Relaxed structures from a DFT study of interstitial O near the interface of amorphous Al2O3 on amorphous InGaZnO4

They can include metastable forms and reference structures, such as a clean host or a free molecule. Learned potentials proposed many of the starting structures, and made any amorphous part.

A periodic cell (Al52Ga20In20O159Zn20, charge +1, net moment 1 μB), relaxed in r2SCAN:
271
Lattice="11 0 0 0 11 0 0 0 25.6374" pbc="T T T"
Ga 8.253 3.703 0.127
O 7.585 9.462 0.214
O 0.285 9.901 0.234
In 2.582 3.95 0.503
Zn 6.818 0.15 0.689
Zn 3.508 0.527 0.675
O 5.71 7.198 0.652
In 9.426 9.081 1.047
Ga 5.702 5.309 1.066
In 3.6 7.522 1.091
O 1.417 7.718 1.127
O 5.832 3.192 1.155
O 9.007 5.177 1.167
In 0.018 6.136 1.22
O 3.852 5.383 1.321
O 3.043 2.187 1.645
Zn 0.025 2.88 1.646
O 3.339 9.805 1.599
O 0.27 0.967 1.71
O 9.063 2.97 1.684
Zn 1.465 9.624 1.841
O 0.94 4.455 2.201
O 5.776 0.252 2.346
O 9.648 7.492 2.505
O 8.809 10.572 2.483
Ga 5.777 2.085 2.558
O 6.412 5.566 2.827
Zn 8.419 5.819 3.033
O 4.306 7.687 3.113
Ga 10.382 0.271 3.151
Ga 2.865 2.028 3.459
O 0.406 9.7 3.491
In 4.244 9.865 3.513
Zn 8.836 2.832 3.683
O 1.058 6.696 3.666
O 7.13 1.994 3.822
O 4.613 2.707 3.873
Zn 4.967 4.731 3.907
Ga 1.332 4.857 4.007
Ga 10.729 7.941 3.965
In 7.42 10.833 4.115
O 2.889 0.358 4.168
O 9.332 4.555 4.277
Zn 2.866 7.122 4.306
O 1.623 2.99 4.352
In 6.029 7.327 4.354
O 10.104 1.46 4.513
O 6.003 9.405 4.493
O 3.204 5.188 4.559
O 7.95 6.941 4.996
O 2.958 8.844 5.144
Zn 1.577 10.184 5.073
O 6.193 4.353 5.449
Ga 5.813 2.542 5.487
O 8.75 10.097 5.575
Zn 0.222 2.865 5.723
O 10.664 8.094 5.747
O 0.88 4.901 5.919
O 6.52 0.788 6.012
In 8.281 5.035 5.99
O 5.03 6.835 6.155
O 7.599 1.822 6.314
In 2.846 4.08 6.402
O 4.255 2.378 6.565
In 9.708 0.568 6.658
In 8.728 8.261 6.691
O 0.799 10.751 6.74
Zn 0.306 6.532 6.765
In 3.887 8.324 6.974
Zn 2.846 0.934 7.09
O 9.873 2.653 7.135
O 1.619 2.518 7.196
Zn 5.655 5.433 7.41
O 9.414 6.276 7.389
O 4.206 10.41 7.36
O 1.777 7.68 7.604
O 7.406 4.452 7.799
O 7.019 8.776 7.839
Ga 0.816 9.29 7.893
In 6.427 10.797 7.91
O 4.016 4.52 8.07
O 8.476 0.359 8.415
In 8.066 2.56 8.506
O 10.124 8.887 8.491
Ga 4.41 2.718 8.564
O 6.051 1.858 8.695
In 0.278 3.066 8.805
Zn 8.521 5.534 9.04
O 3.339 1.173 9.121
O 4.201 8.322 9.084
O 5.93 6.101 9.302
O 1.944 9.761 9.347
Ga 3.864 10.207 9.28
O 10.944 1.123 9.505
O 9.442 3.856 9.641
Zn 2.234 7.59 9.587
In 6.309 8.126 9.711
O 1.693 3.93 10.026
O 5.659 10.398 9.952
Zn 1.645 0.544 10.061
Ga 9.974 7.935 10.097
O 8.309 7.083 10.24
Ga 4.676 5.277 10.345
In 9.373 0.196 10.436
O 4.536 3.405 10.41
O 0.472 6.943 10.397
Zn 6.014 1.414 10.622
O 7.948 1.725 10.663
O 3.185 6.396 10.771
Ga 2.865 3.021 11.212
O 9.748 9.363 11.302
In 1.201 5.355 11.626
O 2.168 1.403 11.671
In 9.167 3.051 11.688
O 3.401 9.351 11.794
O 5.412 5.914 12.028
Zn 7.495 6.351 11.99
Ga 4.217 7.497 11.979
O 5.911 8.449 11.991
O 5.162 1.231 12.296
O 10.983 3.665 12.293
Zn 5.043 10.319 12.327
O 10.066 1.02 12.525
O 8.111 4.637 12.461
O 2.812 4.226 12.574
Ga 0.877 1.266 12.949
Ga 9.804 8.932 13.109
O 8.306 7.769 13.256
Ga 2.288 9.127 13.282
Zn 4.35 4.881 13.439
O 0.547 8.28 13.413
O 3.24 7.369 13.504
Ga 5.936 2.031 13.714
O 0.561 5.625 13.656
O 7.795 2.2 13.774
Ga 6.692 8.454 13.804
O 1.491 10.758 13.836
O 5.87 3.836 14.037
Al 0.052 4.003 14.095
Al 7.731 4.085 14.09
O 6.263 10.211 14.065
O 0.82 2.405 14.352
O 9.508 9.979 14.585
Al 0.644 7.003 14.656
In 9.313 1.096 14.764
O 9.413 3.822 14.865
O 7.446 5.602 15.068
O 3.094 9.263 15.086
O 5.719 7.628 15.238
O 4.113 5.712 15.338
Al 3.63 7.535 15.319
O 5.325 1.461 15.401
O 10.206 7.273 15.624
Al 1.906 10.469 15.57
Al 6.189 10.94 15.674
O 3.051 3.395 15.793
Al 5.806 5.723 15.844
O 1.97 6.792 15.752
O 0.668 4.261 16.033
Al 8.646 6.515 16.047
Al 1.383 2.511 16.074
Al 2.448 5.055 16.065
Al 9.821 9.014 16.077
O 7.831 0.324 16.226
O 2.228 0.992 16.299
O 8.172 8.271 16.349
Al 4.584 2.781 16.403
O 0.472 9.696 16.355
O 10.5 1.879 16.513
Al 9.784 3.583 16.681
O 5.718 4.131 16.791
O 5.531 9.771 16.806
Al 6.506 8.239 16.944
O 8.92 5.171 17.206
O 8.048 2.835 17.255
O 3.955 7.688 17.293
O 6.632 6.415 17.39
Al 7.259 4.359 17.628
O 2.738 10.191 17.749
Al 7.886 1.172 17.774
O 2.512 5.214 17.842
O 4.273 1.956 17.92
Al 4.19 9.331 17.856
Al 2.627 1.059 18.137
O 1.53 2.588 18.051
Al 0.998 9.605 18.062
Al 2.725 6.885 18.317
O 10.313 3.531 18.499
O 1.368 7.964 18.545
O 10.173 9.108 18.517
Al 10.866 1.799 18.623
Al 1.153 4.311 18.642
O 6.469 0.557 18.66
O 6.748 8.53 18.727
O 0.847 0.217 18.832
O 9.297 0.832 18.773
O 0.121 5.757 18.902
Al 9.454 5.061 19.221
Al 7.209 6.815 19.153
O 7.456 4.772 19.34
O 8.946 6.853 19.344
Al 10.698 7.455 19.257
Al 5.093 1.535 19.455
Al 9.475 10.304 19.636
O 4.564 9.377 19.652
Al 6.385 10.002 19.795
O 3.354 0.904 19.896
O 3.461 6.756 19.935
O 1.884 4.248 20.341
O 0.436 1.927 20.449
O 5.952 2.856 20.416
O 5.958 6.432 20.37
O 7.997 10.174 20.516
Al 0.95 0.211 20.714
Al 4.839 7.792 20.742
Al 6.151 4.669 20.773
O 5.605 0.398 20.922
O 9.763 4.693 20.949
O 2.054 9.774 20.851
Al 3.733 10.48 20.948
Al 2.951 5.487 21.048
O 0.118 7.495 20.982
O 10.434 10.358 21.075
Al 1.288 3.013 21.474
O 6.184 8.815 21.499
O 4.379 4.593 21.648
Al 6.564 1.757 21.74
Al 0.058 5.794 21.793
Al 1.664 8.172 21.759
O 3.608 8.26 22.006
O 1.831 6.29 22.147
Al 7.617 9.589 22.128
O 8.231 2.308 22.251
O 7.186 4.837 22.294
Al 8.874 4.157 22.401
O 0.981 0.46 22.541
O 2.684 2.451 22.49
O 0.448 3.99 22.644
O 3.859 10.937 22.759
Al 4.127 3.37 22.905
Al 10.617 10.207 22.855
O 9.07 9.053 22.985
O 7.099 0.1 23.103
O 5.593 2.368 23.121
O 9.821 5.985 23.064
Al 2.451 0.857 23.305
O 0.768 8.835 23.279
O 5.048 6.47 23.608
Al 4.151 7.929 23.629
Al 6.588 5.763 23.685
Al 5.356 10.842 23.707
Al 8.451 1.349 23.757
Al 9.303 7.458 23.771
O 9.936 0.446 24.163
O 9.286 3.683 24.183
O 7.606 7.142 24.211
O 5.379 9.144 24.237
Al 0.067 3.95 24.329
O 4.047 3.465 24.677
O 2.849 8.06 24.774
O 2.112 0.56 24.969
Al 5.671 2.619 25.026
Al 1.061 8.382 25.011
O 6.671 4.618 25.089
O 5.18 0.794 25.219
O 7.508 1.932 25.18
O 1.001 5.129 25.241
Al 6.562 8.21 25.178
O 0.483 2.562 25.335
O 10.269 7.631 25.263
Al 0.383 0.737 25.472

A periodic cell (Al52Ga20In20O159Zn20), relaxed in r2SCAN:
271
Lattice="11 0 0 0 11 0 0 0 25.6374" pbc="T T T"
O 7.575 9.49 0.217
O 0.273 9.929 0.224
Ga 8.294 3.739 0.304
In 2.558 3.95 0.487
Zn 6.921 0.259 0.673
Zn 3.54 0.589 0.672
O 5.783 7.195 0.733
In 3.564 7.52 1.009
In 9.416 9.093 1.043
Ga 5.681 5.263 1.05
O 8.985 5.317 1.07
In 10.956 6.154 1.13
O 1.382 7.733 1.101
O 5.826 3.219 1.155
O 3.835 5.412 1.226
O 3.328 9.864 1.548
O 9.061 2.663 1.62
O 0.394 0.971 1.738
O 3.068 2.23 1.657
Zn 10.971 2.893 1.654
Zn 1.47 9.65 1.829
O 0.897 4.49 2.163
O 5.8 0.327 2.316
O 9.669 7.531 2.519
O 8.812 10.581 2.466
Ga 5.764 2.149 2.587
O 6.427 5.461 2.819
Zn 8.542 5.723 2.947
O 4.245 7.75 2.96
Ga 10.385 0.284 3.098
In 4.267 9.895 3.44
Ga 2.821 2.034 3.457
Zn 8.84 2.835 3.526
O 0.424 9.718 3.499
O 1.097 6.721 3.736
In 6.236 7.408 3.737
O 7.132 2.089 3.841
O 4.573 2.684 3.921
Ga 1.291 4.855 3.965
Ga 10.763 7.965 3.966
O 2.901 0.346 4.146
In 7.399 10.946 4.117
Zn 5.04 4.765 4.159
O 1.509 2.949 4.316
O 9.357 4.498 4.3
Zn 2.978 7.054 4.267
O 6.091 9.366 4.272
O 10.048 1.42 4.5
O 3.126 5.054 4.506
O 7.927 6.88 4.898
Zn 1.633 10.148 5.045
O 3.004 8.8 5.146
O 4.926 6.655 5.238
Ga 5.663 2.349 5.52
O 8.735 10.054 5.498
O 6.185 4.133 5.644
Zn 0.052 2.958 5.662
O 10.623 8.121 5.766
O 6.489 0.787 5.915
O 0.812 4.885 5.906
In 8.206 5.005 5.957
In 2.748 3.991 6.361
In 9.773 0.507 6.516
In 8.592 8.209 6.533
O 4.09 2.27 6.597
O 5.344 6.907 6.628
Zn 0.251 6.527 6.706
O 0.835 10.708 6.737
O 9.701 2.587 7.046
In 3.805 8.31 6.992
Zn 2.69 0.89 7.132
O 1.455 2.489 7.17
O 9.354 6.306 7.357
O 4.116 10.383 7.367
Zn 5.68 5.194 7.594
O 1.723 7.657 7.626
In 6.333 10.807 7.707
O 7.475 4.423 7.856
O 7.077 8.825 7.873
Ga 0.79 9.27 7.925
O 3.933 4.455 8.022
O 8.406 0.405 8.155
In 8.085 2.535 8.54
O 6.048 1.878 8.635
Ga 4.355 2.675 8.563
O 10.109 9.046 8.662
In 0.244 3.012 8.808
Zn 8.607 5.507 9.05
O 4.181 8.302 9.098
O 3.285 1.153 9.155
Ga 3.854 10.2 9.282
O 5.921 6.046 9.412
O 1.936 9.73 9.373
O 10.92 1.075 9.531
Zn 2.243 7.565 9.608
O 9.461 3.79 9.666
In 6.295 8.104 9.678
O 5.669 10.393 9.856
O 1.685 3.857 10.026
In 9.32 10.9 10.002
Zn 1.602 0.475 10.145
O 8.327 7.042 10.25
Ga 9.985 7.896 10.164
O 4.531 3.381 10.397
O 0.476 6.894 10.384
Ga 4.686 5.239 10.484
Zn 6.082 1.29 10.559
O 8.042 1.505 10.591
O 3.188 6.384 10.81
Ga 2.87 2.955 11.199
O 9.738 9.359 11.327
In 1.205 5.296 11.609
O 2.157 1.36 11.717
In 9.182 2.833 11.738
O 3.389 9.357 11.827
Zn 7.528 6.263 11.985
Ga 4.213 7.501 12.004
O 5.897 8.457 11.963
O 5.413 5.915 12.125
O 5.202 1.214 12.245
O 10.94 3.675 12.277
O 8.088 4.508 12.398
Zn 5.027 10.312 12.361
O 2.847 4.197 12.53
O 10.101 1.05 12.763
Ga 0.918 1.253 13.055
Ga 9.79 8.932 13.126
O 8.303 7.73 13.236
Ga 2.288 9.125 13.325
O 0.543 8.274 13.413
Zn 4.319 4.854 13.493
O 3.232 7.365 13.527
Ga 5.921 2.014 13.695
O 0.623 5.601 13.659
O 7.776 2.166 13.77
Ga 6.689 8.421 13.774
O 1.519 10.743 13.92
O 5.859 3.812 14.048
Al 0.056 3.993 14.065
Al 7.734 4.044 14.063
O 6.257 10.179 14.059
O 0.98 2.508 14.345
Al 0.66 6.988 14.648
O 9.484 9.925 14.62
In 9.302 1.055 14.79
O 9.429 3.808 14.843
O 7.457 5.573 15.038
O 3.132 9.25 15.111
O 5.733 7.604 15.228
Al 3.643 7.52 15.336
O 5.306 1.433 15.383
O 4.117 5.703 15.356
O 10.214 7.235 15.609
Al 1.954 10.443 15.655
Al 6.182 10.918 15.665
O 3.069 3.409 15.828
Al 5.821 5.692 15.834
O 1.973 6.791 15.767
Al 8.651 6.484 16.03
Al 1.405 2.524 16.087
O 0.661 4.268 16.097
Al 2.443 5.056 16.09
Al 9.835 8.969 16.091
O 7.819 0.305 16.224
O 2.247 1.004 16.314
Al 4.593 2.759 16.409
O 8.187 8.23 16.363
O 0.479 9.662 16.373
O 10.526 1.872 16.477
Al 9.813 3.576 16.665
O 5.736 4.101 16.782
O 5.534 9.746 16.797
Al 6.513 8.213 16.936
O 8.065 2.809 17.234
O 8.92 5.148 17.193
O 3.958 7.669 17.296
O 6.631 6.388 17.377
Al 7.273 4.324 17.623
O 2.73 10.17 17.707
Al 7.887 1.154 17.771
Al 4.19 9.316 17.846
O 4.287 1.941 17.93
O 2.519 5.213 17.861
Al 2.629 1.061 18.147
O 1.533 2.585 18.063
Al 0.988 9.588 18.084
Al 2.725 6.881 18.328
O 10.307 3.516 18.498
O 10.172 9.097 18.536
O 6.474 0.539 18.645
Al 10.874 1.793 18.634
Al 1.145 4.31 18.634
O 1.367 7.954 18.57
O 6.742 8.504 18.717
O 0.86 0.21 18.827
O 9.311 0.816 18.754
O 0.109 5.753 18.883
Al 7.199 6.788 19.146
Al 9.45 5.05 19.21
O 7.464 4.741 19.334
O 8.935 6.838 19.334
Al 10.685 7.441 19.27
Al 5.108 1.521 19.47
O 4.549 9.353 19.63
Al 9.469 10.303 19.647
Al 6.376 9.977 19.786
O 3.325 0.897 19.892
O 3.455 6.745 19.938
O 1.869 4.252 20.34
O 5.945 6.394 20.349
O 0.435 1.923 20.442
O 5.976 2.81 20.45
O 7.985 10.181 20.509
Al 0.969 0.207 20.71
Al 4.84 7.771 20.726
Al 6.148 4.629 20.783
O 2.062 9.761 20.844
O 5.558 0.359 20.877
O 9.767 4.71 20.939
Al 3.75 10.478 20.944
O 0.096 7.482 20.999
Al 2.943 5.482 21.051
O 10.44 10.371 21.073
Al 1.291 3.003 21.469
O 6.192 8.781 21.463
O 4.374 4.592 21.641
Al 6.588 1.663 21.813
Al 0.053 5.784 21.808
Al 1.655 8.178 21.764
O 3.615 8.24 21.997
Al 7.582 9.62 22.135
O 8.256 2.342 22.238
O 1.82 6.289 22.15
O 7.183 4.863 22.296
Al 8.864 4.195 22.383
O 0.996 0.478 22.524
O 2.692 2.459 22.482
O 0.436 3.98 22.633
O 3.86 10.927 22.759
Al 4.136 3.377 22.91
Al 10.601 10.253 22.862
O 6.977 0.105 23.005
O 9.054 9.086 22.983
O 5.607 2.411 23.116
O 9.784 5.943 23.087
Al 2.465 0.863 23.299
O 0.757 8.869 23.261
Al 4.149 7.918 23.62
Al 6.582 5.759 23.709
O 5.025 6.446 23.668
Al 9.276 7.47 23.749
Al 5.342 10.823 23.742
Al 8.696 1.725 23.86
O 9.993 0.54 24.174
O 9.305 3.543 24.191
O 7.58 7.169 24.183
Al 0.089 3.945 24.325
O 5.361 9.119 24.261
O 4.046 3.467 24.676
O 2.819 8.074 24.732
O 2.136 0.569 24.959
Al 5.704 2.641 25.008
Al 1.034 8.417 24.997
O 6.697 4.598 25.084
O 5.186 0.819 25.211
O 7.499 1.955 25.172
O 1 5.161 25.189
O 10.26 7.678 25.213
Al 6.567 8.217 25.209
O 0.56 2.593 25.352
Al 0.432 0.76 25.501

A periodic cell (Al52Ga20In20O159Zn20), relaxed in r2SCAN:
271
Lattice="11 0 0 0 11 0 0 0 25.6374" pbc="T T T"
O 7.552 9.453 0.243
Ga 8.316 3.665 0.293
O 5.466 7.164 0.336
O 0.285 9.919 0.266
In 2.571 3.88 0.492
Zn 6.946 0.235 0.706
Zn 3.576 0.483 0.682
O 9.158 5.193 0.956
Ga 5.808 5.379 0.972
In 3.536 7.509 1.101
O 1.405 7.726 1.139
In 9.4 9.061 1.06
O 5.936 3.229 1.189
In 0.028 6.134 1.157
O 3.95 5.228 1.494
O 3.079 2.158 1.627
O 3.347 9.766 1.61
O 9.017 2.605 1.679
Zn 10.911 2.906 1.667
O 0.394 0.974 1.775
Zn 1.457 9.663 1.881
O 0.948 4.442 2.183
O 5.815 0.271 2.349
O 6.733 6.069 2.405
O 9.652 7.508 2.505
O 8.764 10.571 2.463
Ga 5.793 2.104 2.581
Zn 8.556 5.734 2.803
Ga 10.323 0.296 3.098
O 4.219 7.55 3.098
Zn 4.383 4.63 3.337
Ga 2.738 1.923 3.41
O 0.347 9.708 3.507
In 4.263 9.752 3.525
Zn 8.767 2.856 3.582
O 0.959 6.686 3.715
O 4.486 2.616 3.843
O 7.088 2.042 3.905
Ga 1.167 4.833 4.019
Ga 10.659 7.965 3.997
O 2.853 0.259 4.104
In 7.313 10.813 4.13
O 9.38 4.554 4.217
O 1.545 2.936 4.342
O 6.116 4.773 4.282
Zn 2.783 7.084 4.319
In 6.055 7.061 4.263
O 6.056 9.183 4.331
O 10.044 1.44 4.51
O 3.018 5.152 4.582
O 2.934 8.797 5.146
Zn 1.558 10.136 5.053
O 7.935 6.889 5.185
Ga 5.578 2.309 5.42
O 8.716 10.051 5.519
O 6.14 4.131 5.629
Zn 0.113 2.866 5.691
O 10.638 8.126 5.802
O 6.337 0.714 5.869
O 0.749 4.865 5.944
In 8.451 5.024 6.022
O 5.003 6.792 6.156
In 2.753 4.039 6.388
In 9.727 0.533 6.508
O 4.064 2.304 6.575
In 8.645 8.243 6.67
O 0.796 10.745 6.739
Zn 0.304 6.545 6.78
O 9.654 2.65 7.015
In 3.872 8.274 6.964
Zn 2.681 0.909 7.133
O 1.45 2.517 7.205
Zn 5.627 5.446 7.427
O 4.066 10.371 7.351
O 9.465 6.306 7.503
O 1.73 7.689 7.637
In 6.29 10.817 7.702
O 7.417 4.47 7.765
O 7.011 8.823 7.876
Ga 0.784 9.294 7.916
O 3.972 4.498 8.02
O 8.369 0.434 8.139
In 8.037 2.577 8.519
Ga 4.359 2.714 8.548
O 6.032 1.892 8.618
O 10.076 9.055 8.627
In 0.202 3.065 8.817
O 3.28 1.179 9.133
Zn 8.495 5.519 9.077
O 4.166 8.314 9.092
O 5.919 6.091 9.321
Ga 3.819 10.207 9.262
O 1.902 9.764 9.378
O 10.886 1.112 9.507
Zn 2.232 7.59 9.607
O 9.393 3.806 9.662
In 6.272 8.142 9.711
O 5.633 10.418 9.845
O 1.67 3.887 10.016
In 9.296 10.93 9.995
Zn 1.581 0.532 10.112
Ga 9.964 7.899 10.142
O 8.294 7.073 10.262
O 4.52 3.402 10.386
Ga 4.681 5.267 10.39
O 0.467 6.922 10.391
Zn 6.051 1.302 10.557
O 8.011 1.517 10.586
O 3.182 6.39 10.785
Ga 2.86 2.985 11.197
O 9.735 9.376 11.3
In 1.189 5.314 11.607
O 2.144 1.383 11.7
In 9.163 2.832 11.742
O 3.372 9.355 11.827
Zn 7.521 6.277 12.003
Ga 4.203 7.502 11.988
O 5.881 8.479 11.963
O 5.418 5.924 12.054
O 5.18 1.23 12.25
O 10.935 3.667 12.261
O 8.096 4.524 12.399
Zn 4.992 10.33 12.377
O 2.83 4.217 12.535
O 10.097 1.054 12.761
Ga 0.918 1.253 13.052
Ga 9.788 8.948 13.103
O 8.293 7.757 13.224
Ga 2.279 9.12 13.329
O 0.536 8.275 13.412
Zn 4.327 4.882 13.459
O 3.241 7.354 13.519
O 0.584 5.604 13.645
Ga 5.907 2.031 13.698
O 7.764 2.172 13.758
Ga 6.681 8.44 13.776
O 1.52 10.746 13.925
O 5.858 3.835 14.034
Al 0.053 3.985 14.053
Al 7.736 4.051 14.061
O 6.236 10.194 14.062
O 0.989 2.509 14.343
Al 0.647 6.981 14.645
O 9.489 9.939 14.6
In 9.294 1.071 14.792
O 9.43 3.784 14.839
O 7.465 5.579 15.033
O 3.117 9.237 15.112
O 5.735 7.608 15.225
Al 3.64 7.511 15.338
O 5.305 1.448 15.389
O 4.123 5.7 15.356
O 10.204 7.233 15.606
O 1.969 6.779 15.749
Al 1.948 10.437 15.666
Al 6.171 10.926 15.673
O 3.071 3.408 15.846
Al 5.828 5.688 15.83
Al 8.64 6.49 16.049
Al 1.409 2.521 16.091
O 0.662 4.266 16.097
Al 2.445 5.056 16.102
Al 9.835 8.973 16.059
O 7.815 0.303 16.222
O 2.248 0.998 16.325
Al 4.591 2.76 16.431
O 8.19 8.248 16.358
O 0.47 9.659 16.39
O 10.536 1.869 16.48
Al 9.826 3.575 16.666
O 5.744 4.101 16.786
O 5.524 9.746 16.799
Al 6.516 8.222 16.934
O 8.073 2.794 17.231
O 8.927 5.139 17.187
O 3.961 7.659 17.308
O 6.657 6.393 17.363
Al 7.288 4.309 17.621
O 2.73 10.157 17.714
Al 7.887 1.142 17.779
O 4.287 1.933 17.948
O 2.526 5.216 17.875
Al 4.193 9.306 17.866
O 1.539 2.584 18.075
Al 0.989 9.578 18.106
Al 2.63 1.049 18.164
Al 2.749 6.875 18.369
O 10.31 3.512 18.504
Al 10.878 1.791 18.638
O 1.382 7.941 18.587
O 10.195 9.09 18.586
O 6.474 0.521 18.653
Al 1.153 4.307 18.651
O 6.757 8.504 18.711
O 0.864 0.214 18.835
O 9.315 0.81 18.757
O 0.114 5.746 18.893
Al 7.208 6.791 19.141
Al 9.458 5.041 19.225
O 7.481 4.723 19.329
O 8.942 6.827 19.341
Al 10.696 7.433 19.291
Al 5.106 1.489 19.487
O 4.559 9.33 19.647
Al 9.475 10.304 19.663
Al 6.38 9.955 19.803
O 3.34 0.86 19.909
O 3.469 6.74 19.987
O 5.956 6.374 20.332
O 5.995 2.787 20.443
O 1.869 4.254 20.362
O 0.44 1.929 20.455
O 7.991 10.179 20.517
Al 0.96 0.215 20.724
Al 6.163 4.609 20.764
Al 4.865 7.739 20.797
O 2.022 9.758 20.833
O 5.579 0.337 20.903
O 9.787 4.705 20.956
O 0.103 7.467 21.023
Al 3.73 10.415 20.975
Al 2.96 5.464 21.082
O 10.427 10.391 21.101
Al 1.295 3.005 21.491
O 6.229 8.763 21.462
O 4.383 4.527 21.615
Al 6.609 1.653 21.794
Al 0.072 5.776 21.836
Al 1.657 8.183 21.775
O 3.61 8.353 22.001
Al 7.605 9.615 22.143
O 8.271 2.324 22.215
O 1.85 6.301 22.175
O 7.204 4.836 22.273
Al 8.878 4.161 22.383
O 0.995 0.482 22.542
O 2.684 2.466 22.527
O 0.461 3.993 22.658
O 3.857 10.962 22.769
Al 4.154 3.35 22.913
Al 10.608 10.245 22.882
O 7.037 0.12 23.022
O 9.065 9.066 23.005
O 5.61 2.356 23.129
O 9.808 5.927 23.124
Al 2.458 0.863 23.323
O 5.058 6.502 23.329
O 0.773 8.877 23.281
Al 6.573 5.78 23.638
Al 4.155 7.942 23.623
Al 5.363 10.895 23.718
Al 8.689 1.675 23.831
Al 9.286 7.451 23.78
O 9.998 0.514 24.198
O 9.32 3.497 24.167
O 7.578 7.16 24.202
O 5.37 9.18 24.195
Al 0.09 3.958 24.349
O 4.091 3.511 24.688
O 2.827 8.027 24.755
O 2.143 0.554 24.989
Al 5.733 2.658 25.03
O 6.686 4.609 25.032
Al 1.053 8.416 25.011
Al 6.533 8.254 25.147
O 5.209 0.826 25.243
O 7.518 1.948 25.166
O 1.084 5.137 25.207
O 10.288 7.669 25.234
O 0.551 2.591 25.38
Al 0.435 0.753 25.531
